Relaxed structures from a DFT study of the fcc Cu(111) / B20 RhSi(001) junction

They can include metastable forms and reference structures, such as a clean host or a free molecule. Learned potentials proposed many of the starting structures, and made any amorphous part.

The stack (Cu75Rh40Si40), relaxed in r2SCAN under constraints:
155
Lattice="9.2409 0 0 0.1753 9.2376 0 0 0 34" pbc="T T F"
Cu 7.723 0.331 6.5
Cu 0.958 0.946 6.5
Cu 3.434 1.562 6.5
Cu 5.91 2.178 6.5
Cu 8.386 2.794 6.5
Cu 1.621 3.41 6.5
Cu 4.096 4.026 6.5
Cu 6.572 4.641 6.5
Cu 9.048 5.257 6.5
Cu 2.283 5.873 6.5
Cu 4.759 6.489 6.5
Cu 7.235 7.105 6.5
Cu 0.47 7.721 6.5
Cu 2.946 8.337 6.5
Cu 5.422 8.952 6.5
Cu 3.835 0.141 8.544
Cu 6.311 0.757 8.544
Cu 8.787 1.373 8.544
Cu 2.022 1.989 8.544
Cu 4.498 2.605 8.544
Cu 6.974 3.221 8.544
Cu 0.209 3.836 8.544
Cu 2.684 4.452 8.544
Cu 5.16 5.068 8.544
Cu 7.636 5.684 8.544
Cu 0.871 6.3 8.544
Cu 3.347 6.916 8.544
Cu 5.823 7.531 8.544
Cu 8.299 8.147 8.544
Cu 1.534 8.763 8.544
Cu 2.438 0.55 10.612
Cu 4.901 1.19 10.593
Cu 7.384 1.82 10.588
Cu 0.604 2.423 10.595
Cu 3.091 3.005 10.579
Cu 5.568 3.662 10.582
Cu 8.047 4.262 10.579
Cu 1.293 4.889 10.572
Cu 3.76 5.481 10.595
Cu 6.237 6.122 10.596
Cu 8.711 6.744 10.556
Cu 1.961 7.334 10.601
Cu 4.41 7.945 10.574
Cu 6.902 8.588 10.573
Cu 9.385 9.21 10.55
Cu 7.864 0.397 12.579
Cu 1.023 1.042 12.64
Cu 5.971 2.275 12.61
Cu 1.683 3.488 12.585
Cu 4.134 4.013 12.628
Cu 6.667 4.698 12.631
Cu 9.118 5.348 12.563
Cu 4.809 6.512 12.647
Cu 7.343 7.198 12.617
Cu 0.543 7.84 12.567
Cu 5.455 8.963 12.577
Cu 3.509 1.548 12.684
Cu 8.433 2.863 12.716
Cu 2.388 5.916 12.67
Cu 3.057 8.34 12.711
Cu 6.425 0.741 14.389
Cu 0.906 6.504 14.513
Cu 2.074 2.14 14.606
Cu 0.284 4.042 14.621
Cu 5.19 4.997 14.573
Cu 7.751 5.757 14.634
Cu 5.943 7.52 14.602
Cu 1.636 8.859 14.604
Cu 4.55 2.528 14.732
Cu 2.789 4.479 14.706
Cu 8.385 8.279 14.791
Cu 8.828 1.556 14.923
Cu 7.009 3.28 14.861
Cu 3.926 0.124 15.008
Cu 3.473 6.902 14.98
Si 0.787 7.878 16.641
Rh 6.113 1.075 16.724
Si 0.757 3.221 16.708
Si 5.374 3.439 16.728
Rh 1.595 5.546 16.701
Rh 6.262 5.698 16.71
Rh 1.532 0.935 16.757
Si 5.386 8.017 16.765
Si 8.463 0.953 17.448
Si 3.93 5.571 17.378
Si 3.84 0.953 17.498
Si 8.557 5.58 17.453
Rh 3.065 3.301 17.562
Rh 7.679 3.326 17.574
Rh 3.109 7.905 17.586
Rh 7.731 7.958 17.569
Si 6.153 0.115 19.039
Rh 0.702 2.373 19.038
Rh 5.317 2.414 19.042
Si 1.626 4.692 19.037
Si 6.249 4.729 19.044
Rh 0.774 6.981 19.006
Rh 5.395 7.003 19.024
Si 1.524 0.07 19.059
Rh 3.867 0.066 19.945
Rh 8.482 0.062 19.947
Si 3.02 2.413 19.902
Si 7.64 2.411 19.897
Rh 8.574 4.685 19.947
Si 3.099 7.017 19.896
Si 7.723 7.028 19.888
Rh 3.95 4.692 19.953
Rh 1.562 0.965 21.401
Rh 6.179 0.972 21.402
Si 0.734 3.259 21.421
Si 5.355 3.267 21.423
Rh 1.647 5.589 21.401
Rh 6.27 5.593 21.403
Si 0.818 7.873 21.415
Si 5.442 7.88 21.42
Si 3.859 0.937 22.288
Si 8.479 0.937 22.285
Rh 3.028 3.278 22.306
Rh 7.65 3.278 22.305
Si 3.946 5.557 22.285
Si 8.567 5.556 22.285
Rh 3.114 7.896 22.302
Rh 7.736 7.897 22.305
Si 1.527 0.1 23.795
Si 6.148 0.1 23.795
Rh 0.698 2.386 23.761
Rh 5.318 2.386 23.761
Si 1.615 4.719 23.795
Si 6.235 4.719 23.795
Rh 0.785 7.005 23.761
Rh 5.406 7.005 23.761
Rh 3.854 0.075 24.689
Rh 8.474 0.075 24.689
Si 3.019 2.418 24.663
Si 7.639 2.418 24.663
Rh 3.941 4.694 24.689
Rh 8.562 4.694 24.689
Si 3.106 7.037 24.663
Si 7.727 7.037 24.663
Rh 1.559 0.985 26.138
Rh 6.179 0.985 26.138
Rh 1.646 5.604 26.138
Rh 6.267 5.604 26.138
Si 0.729 3.271 26.172
Si 5.349 3.271 26.172
Si 0.817 7.89 26.172
Si 5.437 7.89 26.172
Si 3.858 0.953 27.04
Si 8.479 0.953 27.04
Si 3.946 5.572 27.04
Si 8.566 5.572 27.04
Rh 3.023 3.296 27.066
Rh 7.644 3.296 27.066
Rh 3.111 7.914 27.066
Rh 7.731 7.914 27.066

The stack (Cu75Rh40Si40), relaxed in r2SCAN under constraints:
155
Lattice="9.2409 0 0 0.1753 9.2376 0 0 0 34" pbc="T T F"
Cu 7.723 0.331 6.5
Cu 0.958 0.946 6.5
Cu 3.434 1.562 6.5
Cu 5.91 2.178 6.5
Cu 8.386 2.794 6.5
Cu 1.621 3.41 6.5
Cu 4.096 4.026 6.5
Cu 6.572 4.641 6.5
Cu 9.048 5.257 6.5
Cu 2.283 5.873 6.5
Cu 4.759 6.489 6.5
Cu 7.235 7.105 6.5
Cu 0.47 7.721 6.5
Cu 2.946 8.337 6.5
Cu 5.422 8.952 6.5
Cu 3.835 0.141 8.544
Cu 6.311 0.757 8.544
Cu 8.787 1.373 8.544
Cu 2.022 1.989 8.544
Cu 4.498 2.605 8.544
Cu 6.974 3.221 8.544
Cu 0.209 3.836 8.544
Cu 2.684 4.452 8.544
Cu 5.16 5.068 8.544
Cu 7.636 5.684 8.544
Cu 0.871 6.3 8.544
Cu 3.347 6.916 8.544
Cu 5.823 7.531 8.544
Cu 8.299 8.147 8.544
Cu 1.534 8.763 8.544
Cu 3.761 5.515 10.544
Cu 2.422 0.563 10.574
Cu 4.9 1.204 10.566
Cu 7.39 1.783 10.587
Cu 0.611 2.418 10.612
Cu 3.08 3.032 10.582
Cu 5.575 3.66 10.578
Cu 8.029 4.239 10.593
Cu 1.28 4.87 10.589
Cu 6.241 6.1 10.611
Cu 8.707 6.713 10.57
Cu 1.946 7.346 10.586
Cu 4.418 7.971 10.577
Cu 6.898 8.557 10.583
Cu 9.364 9.189 10.587
Cu 4.14 4.137 12.548
Cu 1.023 0.977 12.634
Cu 3.46 1.58 12.615
Cu 6.003 2.264 12.578
Cu 9.07 5.261 12.595
Cu 2.391 5.911 12.589
Cu 4.825 6.573 12.617
Cu 7.345 7.122 12.649
Cu 0.518 7.749 12.596
Cu 5.477 9.071 12.579
Cu 7.782 0.342 12.651
Cu 8.42 2.816 12.69
Cu 1.693 3.444 12.682
Cu 6.655 4.694 12.728
Cu 3.041 8.386 12.655
Cu 4.515 2.729 14.414
Cu 0.97 6.218 14.476
Cu 5.935 7.711 14.507
Cu 6.409 0.933 14.636
Cu 5.148 5.175 14.65
Cu 1.595 8.682 14.595
Cu 8.861 1.345 14.67
Cu 0.212 3.898 14.659
Cu 3.387 6.943 14.745
Cu 2.138 1.905 14.784
Cu 2.749 4.433 14.755
Cu 8.354 8.205 14.774
Cu 3.966 0.194 14.872
Cu 7.033 3.319 14.907
Cu 7.643 5.799 15.021
Si 1.333 4.831 16.645
Si 5.839 0.019 16.702
Si 1.252 0.231 16.726
Rh 5.122 2.364 16.704
Si 6.008 4.687 16.736
Rh 5.116 7.017 16.721
Rh 0.54 7.168 16.702
Rh 0.473 2.517 16.758
Si 2.772 2.498 17.438
Si 2.827 7.125 17.447
Si 7.451 7.138 17.379
Si 7.387 2.512 17.477
Rh 3.658 4.733 17.518
Rh 3.552 0.141 17.597
Rh 8.153 0.17 17.553
Rh 8.28 4.792 17.573
Rh 1.274 1.087 19.043
Rh 5.91 1.05 19.038
Si 5.065 3.345 19.016
Rh 1.383 5.718 18.992
Rh 5.994 5.686 19.009
Si 0.527 8.01 19.035
Si 5.152 7.97 19.044
Si 0.457 3.395 19.053
Si 8.198 1.05 19.899
Si 3.582 1.054 19.901
Rh 2.742 3.403 19.933
Rh 7.353 3.397 19.937
Si 3.675 5.667 19.866
Si 8.295 5.679 19.886
Rh 2.821 8.012 19.945
Rh 7.447 8.003 19.941
Si 1.245 0.201 21.418
Si 5.866 0.195 21.415
Rh 0.418 2.498 21.395
Rh 5.039 2.49 21.393
Si 1.338 4.826 21.407
Si 5.953 4.817 21.412
Rh 0.507 7.107 21.392
Rh 5.128 7.103 21.393
Rh 3.572 0.182 22.299
Rh 8.192 0.183 22.299
Si 2.741 2.526 22.276
Si 7.36 2.525 22.279
Rh 3.66 4.802 22.297
Rh 8.281 4.802 22.295
Si 2.829 7.14 22.277
Si 7.449 7.141 22.278
Rh 1.282 1.075 23.754
Rh 5.903 1.075 23.754
Si 0.453 3.361 23.787
Si 5.073 3.361 23.787
Rh 1.37 5.693 23.754
Rh 5.99 5.693 23.754
Si 0.54 7.979 23.787
Si 5.161 7.979 23.787
Si 3.582 1.042 24.656
Si 8.202 1.042 24.656
Rh 2.747 3.385 24.682
Rh 7.367 3.385 24.682
Si 3.67 5.661 24.656
Si 8.29 5.661 24.656
Rh 2.834 8.004 24.682
Rh 7.455 8.004 24.682
Rh 0.421 2.476 26.131
Rh 5.042 2.476 26.131
Rh 0.509 7.094 26.131
Rh 5.129 7.094 26.131
Si 1.251 0.19 26.164
Si 5.871 0.19 26.164
Si 1.339 4.808 26.164
Si 5.959 4.808 26.164
Si 2.742 2.508 27.033
Si 7.363 2.508 27.033
Si 2.83 7.127 27.033
Si 7.45 7.127 27.033
Rh 3.577 0.165 27.059
Rh 8.198 0.165 27.059
Rh 3.665 4.784 27.059
Rh 8.285 4.784 27.059

The stack (Cu75Rh40Si40), relaxed in r2SCAN under constraints:
155
Lattice="9.2409 0 0 0.1753 9.2376 0 0 0 34" pbc="T T F"
Cu 7.723 0.331 6.5
Cu 0.958 0.946 6.5
Cu 3.434 1.562 6.5
Cu 5.91 2.178 6.5
Cu 8.386 2.794 6.5
Cu 1.621 3.41 6.5
Cu 4.096 4.026 6.5
Cu 6.572 4.641 6.5
Cu 9.048 5.257 6.5
Cu 2.283 5.873 6.5
Cu 4.759 6.489 6.5
Cu 7.235 7.105 6.5
Cu 0.47 7.721 6.5
Cu 2.946 8.337 6.5
Cu 5.422 8.952 6.5
Cu 3.835 0.141 8.544
Cu 6.311 0.757 8.544
Cu 8.787 1.373 8.544
Cu 2.022 1.989 8.544
Cu 4.498 2.605 8.544
Cu 6.974 3.221 8.544
Cu 0.209 3.836 8.544
Cu 2.684 4.452 8.544
Cu 5.16 5.068 8.544
Cu 7.636 5.684 8.544
Cu 0.871 6.3 8.544
Cu 3.347 6.916 8.544
Cu 5.823 7.531 8.544
Cu 8.299 8.147 8.544
Cu 1.534 8.763 8.544
Cu 1.278 4.902 10.541
Cu 2.419 0.586 10.575
Cu 4.907 1.168 10.584
Cu 7.373 1.801 10.616
Cu 0.599 2.415 10.583
Cu 3.097 3.04 10.581
Cu 5.549 3.624 10.594
Cu 8.041 4.252 10.589
Cu 3.762 5.481 10.611
Cu 6.226 6.1 10.572
Cu 8.704 6.73 10.585
Cu 1.938 7.358 10.576
Cu 4.414 7.94 10.584
Cu 6.883 8.575 10.591
Cu 9.357 9.187 10.574
Cu 1.653 3.528 12.537
Cu 7.785 0.362 12.641
Cu 0.969 0.964 12.627
Cu 3.522 1.64 12.589
Cu 6.59 4.65 12.595
Cu 9.139 5.29 12.591
Cu 2.344 5.964 12.604
Cu 7.276 7.134 12.601
Cu 0.547 7.774 12.644
Cu 2.992 8.452 12.597
Cu 5.461 8.967 12.644
Cu 5.932 2.199 12.683
Cu 8.456 2.826 12.694
Cu 4.176 4.065 12.739
Cu 4.851 6.502 12.654
Cu 2.027 2.132 14.398
Cu 7.725 5.603 14.495
Cu 3.445 7.086 14.539
Cu 6.372 0.718 14.641
Cu 6.95 3.277 14.639
Cu 2.659 4.571 14.624
Cu 8.359 8.059 14.612
Cu 3.916 0.316 14.677
Cu 0.896 6.328 14.684
Cu 5.863 7.592 14.735
Cu 0.248 3.818 14.792
Cu 8.879 1.293 14.852
Cu 1.637 8.817 14.859
Cu 4.534 2.703 14.98
Cu 5.144 5.181 15.016
Si 7.951 4.209 16.649
Rh 2.474 1.751 16.712
Rh 2.481 6.392 16.723
Rh 7.141 6.537 16.708
Si 3.371 8.637 16.711
Si 8.001 8.852 16.721
Rh 7.062 1.906 16.758
Si 3.367 4.068 16.75
Si 0.123 1.88 17.443
Si 0.186 6.5 17.45
Si 4.81 6.512 17.383
Si 4.74 1.888 17.49
Rh 1.02 4.115 17.545
Rh 5.639 4.169 17.584
Rh 1.073 8.755 17.583
Rh 5.681 8.781 17.555
Rh 3.26 0.421 19.039
Rh 7.869 0.461 19.04
Si 2.421 2.719 19.027
Rh 3.352 5.065 19.019
Rh 7.978 5.092 19.002
Si 2.502 7.346 19.046
Si 7.122 7.384 19.039
Si 7.053 2.768 19.059
Si 0.934 0.426 19.898
Si 5.552 0.422 19.901
Rh 0.095 2.774 19.941
Rh 4.707 2.768 19.941
Si 1.028 5.043 19.878
Si 5.649 5.053 19.894
Rh 0.175 7.388 19.946
Rh 4.8 7.379 19.948
Rh 2.393 1.861 21.397
Rh 7.01 1.869 21.399
Si 3.306 4.19 21.417
Si 7.931 4.198 21.413
Rh 2.478 6.476 21.399
Rh 7.099 6.48 21.398
Si 3.393 8.805 21.42
Si 8.013 8.812 21.421
Si 0.092 1.897 22.282
Si 4.712 1.896 22.285
Rh 1.013 4.173 22.303
Rh 5.633 4.173 22.301
Si 0.18 6.514 22.282
Si 4.8 6.513 22.284
Rh 1.099 8.792 22.304
Rh 5.72 8.792 22.305
Rh 3.253 0.447 23.76
Rh 7.874 0.447 23.76
Si 2.424 2.733 23.793
Si 7.044 2.733 23.793
Rh 3.341 5.066 23.76
Rh 7.961 5.066 23.76
Si 2.511 7.352 23.793
Si 7.132 7.352 23.793
Si 0.932 0.415 24.662
Si 5.553 0.415 24.662
Rh 0.097 2.758 24.688
Rh 4.718 2.758 24.688
Si 1.02 5.033 24.662
Si 5.641 5.033 24.662
Rh 0.185 7.376 24.688
Rh 4.805 7.376 24.688
Rh 2.392 1.848 26.136
Rh 7.013 1.848 26.136
Rh 2.48 6.467 26.136
Rh 7.1 6.467 26.136
Si 3.31 4.181 26.17
Si 7.93 4.181 26.17
Si 3.397 8.8 26.17
Si 8.018 8.8 26.17
Si 0.093 1.88 27.039
Si 4.713 1.88 27.039
Si 0.18 6.499 27.039
Si 4.801 6.499 27.039
Rh 1.015 4.156 27.065
Rh 5.636 4.156 27.065
Rh 1.103 8.775 27.065
Rh 5.724 8.775 27.065

The stack (Cu74Rh40Si40), relaxed in r2SCAN under constraints:
154
Lattice="9.2409 0 0 0.1753 9.2376 0 0 0 34" pbc="T T F"
Cu 7.723 0.331 6.5
Cu 0.958 0.946 6.5
Cu 3.434 1.562 6.5
Cu 5.91 2.178 6.5
Cu 8.386 2.794 6.5
Cu 1.621 3.41 6.5
Cu 4.096 4.026 6.5
Cu 6.572 4.641 6.5
Cu 9.048 5.257 6.5
Cu 2.283 5.873 6.5
Cu 4.759 6.489 6.5
Cu 7.235 7.105 6.5
Cu 0.47 7.721 6.5
Cu 2.946 8.337 6.5
Cu 5.422 8.952 6.5
Cu 3.835 0.141 8.544
Cu 6.311 0.757 8.544
Cu 8.787 1.373 8.544
Cu 2.022 1.989 8.544
Cu 4.498 2.605 8.544
Cu 6.974 3.221 8.544
Cu 0.209 3.836 8.544
Cu 2.684 4.452 8.544
Cu 5.16 5.068 8.544
Cu 7.636 5.684 8.544
Cu 0.871 6.3 8.544
Cu 3.347 6.916 8.544
Cu 5.823 7.531 8.544
Cu 8.299 8.147 8.544
Cu 1.534 8.763 8.544
Cu 6.89 8.586 10.538
Cu 2.436 0.574 10.59
Cu 4.897 1.213 10.613
Cu 7.349 1.828 10.578
Cu 0.601 2.401 10.594
Cu 3.09 3.031 10.611
Cu 5.565 3.65 10.628
Cu 8.027 4.272 10.572
Cu 1.274 4.854 10.561
Cu 3.764 5.486 10.583
Cu 6.234 6.103 10.565
Cu 8.725 6.742 10.557
Cu 1.954 7.334 10.585
Cu 4.423 7.963 10.582
Cu 9.377 9.191 10.597
Cu 7.309 7.183 12.533
Cu 7.743 0.442 12.555
Cu 8.392 2.886 12.611
Cu 1.667 3.393 12.641
Cu 9.102 5.325 12.555
Cu 2.337 5.839 12.587
Cu 4.846 6.527 12.601
Cu 0.573 7.763 12.644
Cu 3.005 8.371 12.632
Cu 5.522 9.046 12.586
Cu 1.066 0.952 12.666
Cu 3.489 1.646 12.701
Cu 4.165 4.066 12.685
Cu 6.622 4.707 12.692
Cu 5.941 2.271 12.773
Cu 8.837 1.424 14.513
Cu 3.369 6.823 14.543
Cu 8.312 8.317 14.494
Cu 3.983 0.144 14.556
Cu 0.246 3.95 14.557
Cu 7.698 5.874 14.615
Cu 0.988 6.269 14.609
Cu 5.941 7.609 14.557
Cu 2.722 4.299 14.69
Cu 6.354 0.922 14.84
Cu 5.208 5.116 14.767
Cu 2.08 1.9 14.899
Cu 7.023 3.402 14.909
Cu 1.648 8.7 14.891
Rh 4.445 2.662 16.32
Si 8.164 0.349 16.585
Si 8.324 4.918 16.615
Si 3.692 5.089 16.622
Rh 9.137 7.261 16.628
Si 3.499 0.442 16.707
Rh 9.104 2.62 16.669
Rh 4.574 7.364 16.657
Si 2.202 2.639 17.296
Si 6.746 2.614 17.253
Si 2.242 7.253 17.257
Rh 1.382 4.984 17.441
Rh 5.992 4.96 17.425
Si 6.866 7.237 17.374
Rh 1.243 0.353 17.521
Rh 5.844 0.41 17.496
Rh 3.648 4.015 18.849
Si 4.473 1.776 18.926
Rh 8.256 4.046 18.923
Si 4.566 6.374 18.934
Si 9.182 6.362 18.938
Rh 3.702 8.666 18.945
Rh 8.315 8.658 18.922
Si 9.072 1.753 18.963
Rh 2.188 1.739 19.839
Si 1.342 4.066 19.77
Si 5.954 4.066 19.767
Rh 2.282 6.331 19.838
Rh 6.877 6.338 19.833
Si 1.413 8.678 19.806
Si 6.035 8.691 19.802
Rh 6.797 1.738 19.851
Si 3.578 0.307 21.317
Si 8.193 0.301 21.314
Rh 4.487 2.646 21.29
Rh 9.115 2.631 21.296
Si 3.666 4.921 21.308
Si 8.289 4.919 21.309
Rh 4.584 7.246 21.297
Rh 9.202 7.247 21.29
Rh 1.253 0.32 22.192
Rh 5.869 0.322 22.198
Si 2.169 2.6 22.176
Si 6.788 2.602 22.176
Rh 1.342 4.935 22.193
Rh 5.962 4.937 22.193
Si 2.262 7.213 22.174
Si 6.881 7.213 22.177
Si 4.459 1.761 23.685
Si 9.08 1.761 23.685
Rh 3.63 4.047 23.651
Rh 8.25 4.047 23.651
Si 4.547 6.38 23.685
Si 9.168 6.38 23.685
Rh 3.717 8.666 23.651
Rh 8.338 8.666 23.651
Rh 2.165 1.736 24.579
Rh 6.786 1.736 24.579
Si 1.33 4.079 24.553
Si 5.951 4.079 24.553
Rh 2.253 6.355 24.579
Rh 6.873 6.355 24.579
Si 1.418 8.698 24.553
Si 6.038 8.698 24.553
Rh 4.491 2.646 26.028
Rh 9.111 2.646 26.028
Rh 4.578 7.264 26.028
Rh 9.199 7.264 26.028
Si 3.574 0.313 26.062
Si 8.194 0.313 26.062
Si 3.661 4.932 26.062
Si 8.282 4.932 26.062
Si 2.17 2.614 26.93
Si 6.79 2.614 26.93
Si 2.258 7.232 26.93
Si 6.878 7.232 26.93
Rh 1.247 0.338 26.956
Rh 5.868 0.338 26.956
Rh 1.335 4.956 26.956
Rh 5.955 4.956 26.956

The stack (Cu73Rh40Si40), relaxed in r2SCAN under constraints:
153
Lattice="9.2409 0 0 0.1753 9.2376 0 0 0 34" pbc="T T F"
Cu 7.723 0.331 6.5
Cu 0.958 0.946 6.5
Cu 3.434 1.562 6.5
Cu 5.91 2.178 6.5
Cu 8.386 2.794 6.5
Cu 1.621 3.41 6.5
Cu 4.096 4.026 6.5
Cu 6.572 4.641 6.5
Cu 9.048 5.257 6.5
Cu 2.283 5.873 6.5
Cu 4.759 6.489 6.5
Cu 7.235 7.105 6.5
Cu 0.47 7.721 6.5
Cu 2.946 8.337 6.5
Cu 5.422 8.952 6.5
Cu 3.835 0.141 8.544
Cu 6.311 0.757 8.544
Cu 8.787 1.373 8.544
Cu 2.022 1.989 8.544
Cu 4.498 2.605 8.544
Cu 6.974 3.221 8.544
Cu 0.209 3.836 8.544
Cu 2.684 4.452 8.544
Cu 5.16 5.068 8.544
Cu 7.636 5.684 8.544
Cu 0.871 6.3 8.544
Cu 3.347 6.916 8.544
Cu 5.823 7.531 8.544
Cu 8.299 8.147 8.544
Cu 1.534 8.763 8.544
Cu 3.74 5.514 10.528
Cu 2.43 0.578 10.583
Cu 4.902 1.209 10.585
Cu 7.39 1.794 10.567
Cu 0.631 2.428 10.605
Cu 3.078 3.044 10.567
Cu 5.583 3.659 10.565
Cu 8.074 4.254 10.607
Cu 1.283 4.89 10.608
Cu 6.237 6.093 10.582
Cu 8.719 6.724 10.599
Cu 1.928 7.366 10.604
Cu 4.39 8.004 10.559
Cu 6.866 8.552 10.584
Cu 9.362 9.189 10.594
Cu 4.145 4.13 12.52
Cu 4.772 6.614 12.499
Cu 7.708 0.307 12.588
Cu 1.052 1.002 12.617
Cu 3.447 1.666 12.641
Cu 6.014 2.254 12.594
Cu 6.722 4.628 12.647
Cu 2.378 5.971 12.617
Cu 7.323 7.069 12.635
Cu 5.401 9.075 12.632
Cu 8.5 2.791 12.665
Cu 1.693 3.519 12.701
Cu 9.134 5.285 12.705
Cu 0.511 7.825 12.695
Cu 2.961 8.44 12.684
Cu 5.234 5.243 14.394
Cu 8.826 1.094 14.521
Cu 4.542 2.786 14.507
Cu 5.851 7.557 14.467
Cu 6.322 0.858 14.637
Cu 1.063 6.386 14.592
Cu 1.887 2.15 14.741
Cu 2.874 4.636 14.726
Cu 3.709 0.381 14.794
Cu 7.263 3.13 14.764
Cu 3.378 7.17 14.769
Cu 8.246 7.997 14.805
Cu 7.784 5.536 14.869
Rh 1.089 8.753 16.321
Rh 0.961 4.127 16.395
Si 0.131 1.889 16.545
Rh 5.616 4.068 16.54
Si 4.822 6.387 16.508
Si 4.738 1.764 16.56
Si 9.33 6.493 16.584
Rh 5.682 8.688 16.613
Si 3.283 4.061 17.201
Si 7.936 4.057 17.162
Si 3.36 8.672 17.179
Si 8.044 8.7 17.226
Rh 2.459 6.427 17.309
Rh 2.416 1.806 17.372
Rh 7.05 1.794 17.368
Rh 7.096 6.413 17.431
Rh 0.075 0.848 18.784
Si 0.997 3.207 18.804
Rh 0.155 5.464 18.789
Rh 4.743 5.47 18.811
Si 1.095 7.832 18.782
Rh 4.684 0.874 18.853
Si 5.611 3.185 18.851
Si 5.679 7.802 18.878
Si 2.386 0.889 19.69
Si 7.019 0.884 19.692
Rh 3.306 3.175 19.74
Rh 7.957 3.163 19.732
Si 2.463 5.509 19.668
Si 7.096 5.494 19.7
Rh 3.388 7.786 19.726
Rh 8.056 7.784 19.734
Si 0.102 1.741 21.203
Si 4.719 1.744 21.213
Rh 1.01 4.074 21.188
Rh 5.636 4.068 21.19
Si 0.19 6.36 21.205
Si 4.8 6.357 21.203
Rh 1.102 8.694 21.187
Rh 5.723 8.68 21.193
Rh 2.392 1.758 22.092
Rh 7.019 1.754 22.088
Si 3.309 4.037 22.071
Si 7.936 4.034 22.071
Rh 2.479 6.376 22.088
Rh 7.105 6.376 22.085
Si 3.398 8.653 22.07
Si 8.025 8.654 22.072
Rh 0.063 0.866 23.546
Rh 4.684 0.866 23.546
Rh 0.151 5.485 23.546
Rh 4.771 5.485 23.546
Si 0.981 3.199 23.58
Si 5.601 3.199 23.58
Si 1.068 7.818 23.58
Si 5.689 7.818 23.58
Si 2.384 0.898 24.449
Si 7.005 0.898 24.449
Si 2.472 5.517 24.449
Si 7.092 5.517 24.449
Rh 3.307 3.174 24.475
Rh 7.927 3.174 24.475
Rh 3.395 7.793 24.475
Rh 8.015 7.793 24.475
Rh 1.012 4.084 25.923
Rh 5.632 4.084 25.923
Rh 1.1 8.703 25.923
Rh 5.72 8.703 25.923
Si 0.095 1.751 25.957
Si 4.715 1.751 25.957
Si 0.182 6.37 25.957
Si 4.803 6.37 25.957
Si 3.311 4.052 26.825
Si 7.932 4.052 26.825
Si 3.399 8.671 26.825
Si 8.02 8.671 26.825
Rh 2.389 1.776 26.851
Rh 7.009 1.776 26.851
Rh 2.476 6.395 26.851
Rh 7.097 6.395 26.851
